Relaxed surfaces of TiPt2Mg (I4/mmm)

Miller indices refer to the conventional cell with roughly a = 4.1 Å, c = 7.4 Å. A slab's termination, or an adsorbate's site, needn't be the most stable one. Unless it was free, the lattice is the bulk crystal's, which may come from another functional.

A (112) slab (4 Mg, 8 Pt and 4 Ti atoms), relaxed in RPBE:
16
Lattice="4.756 0 0 0 5.8571 0 0 0 21.6225" pbc="T T F"
Mg 0.634 2.929 7.069
Pt 3.017 1.459 7.391
Pt 3.017 4.398 7.391
Ti 0.639 0 7.535
Ti 2.981 2.929 9.537
Mg 2.979 0 9.643
Pt 0.603 1.489 9.674
Pt 0.603 4.369 9.674
Pt 3.499 1.44 11.948
Pt 3.499 4.417 11.948
Mg 1.123 2.929 11.979
Ti 1.121 0 12.085
Ti 3.463 2.929 14.087
Pt 1.085 1.47 14.231
Pt 1.085 4.387 14.231
Mg 3.468 0 14.553

A (112) slab with H added as an adsorbate (1 H, 8 Mg, 16 Pt and 8 Ti atoms), relaxed in RPBE with the first 16 atoms held:
33
Lattice="4.756 5.8571 0 -4.756 5.8571 0 0 0 21.6225" pbc="T T F"
Mg 0.634 2.929 5.819
Mg 0.634 8.786 5.819
Pt -1.739 4.398 6.141
Pt 3.017 4.398 6.141
Pt -1.739 7.316 6.141
Pt 3.017 7.316 6.141
Ti -4.117 5.857 6.285
Ti 0.639 5.857 6.285
Ti -1.775 2.929 8.287
Ti -1.775 8.786 8.287
Pt 0.603 1.489 8.424
Pt 0.603 4.369 8.424
Mg -1.777 5.857 8.393
Mg 2.979 5.857 8.393
Pt 0.603 7.346 8.424
Pt 0.603 10.226 8.424
Mg 1.131 2.929 10.744
Pt -1.254 4.404 10.676
Pt 3.484 4.409 10.718
Pt -1.272 7.302 10.695
Pt 3.482 7.288 10.711
Mg 1.121 8.787 10.712
Ti -3.664 5.854 10.814
Ti 1.071 5.857 10.83
Ti -1.199 2.944 12.839
Ti -1.183 8.784 12.88
Pt 1.148 1.438 12.966
Pt 1.109 4.348 13.048
Pt 1.153 7.345 12.952
Pt 1.178 10.241 12.951
Mg -1.207 5.859 13.279
Mg 3.545 5.854 13.312
H 2.543 4.145 14.102

A (112) slab with H added as an adsorbate (1 H, 8 Mg, 16 Pt and 8 Ti atoms), relaxed in RPBE with the first 16 atoms held:
33
Lattice="4.756 5.8571 0 -4.756 5.8571 0 0 0 21.6225" pbc="T T F"
Mg 0.634 2.929 5.819
Mg 0.634 8.786 5.819
Pt -1.739 4.398 6.141
Pt 3.017 4.398 6.141
Pt -1.739 7.316 6.141
Pt 3.017 7.316 6.141
Ti -4.117 5.857 6.285
Ti 0.639 5.857 6.285
Ti -1.775 2.929 8.287
Ti -1.775 8.786 8.287
Pt 0.603 1.489 8.424
Pt 0.603 4.369 8.424
Mg -1.777 5.857 8.393
Mg 2.979 5.857 8.393
Pt 0.603 7.346 8.424
Pt 0.603 10.226 8.424
Mg 1.137 2.929 10.73
Pt -1.247 4.414 10.706
Pt 3.498 4.411 10.716
Pt -1.258 7.303 10.716
Pt 3.509 7.3 10.706
Mg 1.141 8.786 10.715
Ti -3.677 5.846 10.813
Ti 1.079 5.868 10.813
Ti -1.184 2.929 12.845
Ti -1.098 8.786 12.883
Pt -3.526 4.385 12.964
Pt 1.23 4.391 12.986
Pt -3.526 7.323 12.986
Pt 1.23 7.329 12.964
Mg -1.132 5.852 13.307
Mg 3.624 5.862 13.307
H 1.942 2.929 13.985

A (112) slab with H added as an adsorbate (1 H, 8 Mg, 16 Pt and 8 Ti atoms), relaxed in RPBE with the first 16 atoms held:
33
Lattice="4.756 5.8571 0 -4.756 5.8571 0 0 0 21.6225" pbc="T T F"
Mg 0.634 2.929 5.819
Mg 0.634 8.786 5.819
Pt -1.739 4.398 6.141
Pt 3.017 4.398 6.141
Pt -1.739 7.316 6.141
Pt 3.017 7.316 6.141
Ti -4.117 5.857 6.285
Ti 0.639 5.857 6.285
Ti -1.775 2.929 8.287
Ti -1.775 8.786 8.287
Pt 0.603 1.489 8.424
Pt 0.603 4.369 8.424
Mg -1.777 5.857 8.393
Mg 2.979 5.857 8.393
Pt 0.603 7.346 8.424
Pt 0.603 10.226 8.424
Mg 1.101 2.929 10.732
Pt -1.297 4.413 10.671
Pt 3.453 4.424 10.686
Pt -1.302 7.29 10.686
Pt 3.459 7.301 10.671
Mg 1.061 8.786 10.73
Ti -3.67 5.852 10.846
Ti 1.086 5.863 10.846
Ti -1.37 2.929 12.794
Pt 1.011 1.457 12.964
Pt 1.011 4.4 12.964
Pt 1.022 7.316 12.969
Ti -1.369 8.786 12.95
Pt 1.022 10.255 12.969
Mg -1.356 5.864 13.352
Mg 3.4 5.85 13.352
H -1.436 8.786 14.716
